Relaxed structures: amorphous In54Sn25Ga21 oxide

A learned potential made each cell by melting and quenching, and DFT then relaxed it at 0 K.

A cell of the glass, with its volume free (Ga8In20O62Sn10), relaxed in r2SCAN+rVV10:
100
Lattice="10.8477 0 0 0 10.8477 0 0 0 10.8477" pbc="T T T"
O 5.972 0.642 0.142
O 8.609 1.484 0.309
O 8.773 4.306 0.441
O 2.623 8.607 0.415
In 4.263 10.212 0.646
In 4.315 3.096 0.917
O 0.353 5.751 0.885
In 6.936 7.783 0.888
O 8.156 9.629 0.873
In 10.131 2.88 1.342
O 3.274 1.27 1.394
O 6.369 3.095 1.408
O 10.715 8.833 1.454
O 5.928 6.08 1.566
O 8.737 6.691 1.597
O 0.253 1.049 1.862
O 1.344 3.481 1.875
Sn 9.683 10.509 2.003
In 6.513 1.102 2.243
O 2.578 6.314 2.18
In 7.542 4.852 2.28
In 1.714 8.183 2.313
O 3.946 4.044 2.644
Ga 1.112 5.235 2.647
O 5.432 10.17 2.557
O 8.443 0.925 3.002
In 4.437 6.151 2.982
In 1.942 1.634 3.082
O 9.321 3.939 3.054
O 7.404 8.153 3.087
O 2.19 10.111 3.056
Sn 9.406 7.633 3.275
O 0.404 6.919 3.479
O 9.936 9.526 3.817
O 4.164 8.096 3.982
O 6.339 5.037 4.074
Sn 6.081 9.08 4.225
O 6.095 1.873 4.254
O 0.897 4.391 4.402
In 4.757 3.681 4.474
Ga 3.227 9.681 4.451
O 8.811 6.193 4.56
O 0.846 1.219 4.843
O 3.349 2.032 4.812
Ga 9.812 4.536 4.818
O 3.702 5.516 5.007
In 8.201 1.311 5.058
O 7.434 10.075 5.322
O 4.753 10.25 5.319
Ga 7.161 6.082 5.358
O 6.093 7.536 5.616
In 0.208 10.131 5.578
O 8.525 3.333 5.674
Ga 1.94 5.143 5.744
O 2.184 9.386 5.927
Sn 5.067 1.258 5.975
In 4.088 7.251 6.332
Sn 1.857 1.981 6.434
O 9.457 0.383 6.482
O 5.199 3.399 6.523
O 10.47 5.301 6.498
O 2.063 6.666 6.725
O 9.997 8.584 6.654
O 6.845 1.372 6.898
O 2.5 3.837 7.013
O 7.4 5.435 7.1
Sn 8.288 9.621 7.116
Sn 7.128 3.384 7.245
O 3.556 1.051 7.275
O 0.181 2.607 7.355
O 1.086 0.295 7.515
In 0.237 7.103 7.689
Ga 10.178 4.104 7.861
O 4.207 8.73 7.923
Sn 2.739 10.08 7.891
O 7.122 8.432 8.07
O 4.951 6.286 8.186
In 4.089 4.286 8.406
Ga 6.794 6.699 8.394
O 8.701 3.108 8.533
In 10.115 1.149 8.556
O 1.786 8.38 8.726
O 8.395 10.771 8.804
O 6.026 3.583 9.013
O 10.776 5.3 9.12
O 10.028 7.736 9.518
Sn 3.669 7.615 9.624
O 3.03 5.745 9.776
O 3.101 10.797 9.768
O 7.558 6.421 10.046
O 3.172 3.138 10.056
O 0.126 0.08 10.152
O 0.331 2.768 10.233
In 0.612 8.981 10.34
Ga 7.639 0 10.44
In 7.44 3.03 10.369
In 1.503 4.532 10.493
In 1.784 1.321 10.625
Sn 9.522 6.124 10.624
O 5.219 8.45 10.68

A cell of the glass, with its volume free (Ga7In21O62Sn10), relaxed in r2SCAN+rVV10:
100
Lattice="10.8949 0 0 0 10.8949 0 0 0 10.8949" pbc="T T T"
Sn 9.151 4.142 0.289
O 8.621 9.472 0.457
O 9.232 2.075 0.693
In 2.214 1.128 0.76
Ga 9.258 7.684 0.768
O 10.865 4.972 0.934
O 2.406 9.74 0.943
O 6.151 0.43 1.017
O 4.973 8.67 1.031
Sn 1.918 4.578 1.124
Ga 5.499 6.858 1.058
Sn 6.822 9.464 1.256
O 7.213 7.45 1.555
O 8.073 4.668 1.87
O 6.099 2.787 2.055
O 3.072 3.405 2.204
Ga 10.103 1.528 2.275
O 1.017 1.369 2.45
O 4.685 5.953 2.359
O 3.678 0.678 2.454
O 1.94 6.114 2.503
O 9.547 7.589 2.623
Sn 5.587 0.92 3.054
Ga 7.721 3.281 3.113
In 2.611 9.875 3.128
O 6.657 9.987 3.124
O 9.349 0.123 3.223
In 4.852 4.122 3.24
In 8.01 6.273 3.354
O 9.49 2.805 3.501
O 0.851 8.876 3.458
In 0.328 6.719 3.652
In 2.365 2.131 3.927
In 3.461 6.775 3.862
O 4.143 8.679 4.021
O 7.114 1.774 4.191
O 6.837 4.531 4.206
Sn 10.05 9.575 4.345
O 4.507 2.406 4.388
O 9.665 5.72 4.61
O 6.515 7.072 4.602
Sn 6.193 9.017 4.817
O 2.351 0.251 4.908
O 1.62 3.693 4.947
O 5.275 10.872 4.988
O 4.265 5.249 5.145
In 9.012 1.567 5.182
O 1.804 6.556 5.27
O 8.211 9.229 5.305
O 10.569 8.231 5.716
O 10.446 0.192 5.781
In 5.811 2.079 5.976
Ga 3.705 10.686 6.027
In 6.284 5.507 6.068
Sn 2.525 4.831 6.272
O 9.266 3.216 6.579
In 10.002 5.169 6.566
O 7.544 1.093 6.792
O 5.892 8.852 6.806
O 3.145 9.128 6.806
In 1.38 7.931 6.915
In 8.976 8.205 7.115
O 6.522 3.639 7.2
O 8.105 6.179 7.228
O 4.704 0.787 7.34
Ga 0.266 0.279 7.47
O 0.919 4.581 7.526
O 3.582 3.732 7.584
O 2.942 6.539 7.681
O 1.701 1.401 7.823
O 5.491 6.294 7.913
O 10.622 6.9 7.88
Sn 4.379 8.053 8.004
In 6.622 10.464 8.045
Sn 8.111 2.611 8.114
O 0.606 9.531 8.242
O 9.922 1.419 8.492
O 8.485 9.617 8.523
In 3.577 1.908 8.688
In 0.628 2.901 8.798
In 4.005 5.077 9.178
In 7.214 5.854 9.172
O 9.993 4.18 9.328
O 5.425 9.254 9.335
O 7.295 1.164 9.443
O 2.946 8.5 9.57
In 0.276 5.998 9.662
O 7.531 3.768 9.847
O 4.575 3.192 10.011
In 9.19 0.188 10.089
O 3.653 0.53 10.244
Sn 1.186 9.289 10.224
O 2.293 5.582 10.329
O 5.52 5.958 10.413
O 8.818 6.255 10.486
O 1.687 2.896 10.636
Ga 4.035 9.646 10.635
O 0.317 0.116 10.683
O 0.069 7.787 10.812
In 6.163 2.292 10.884
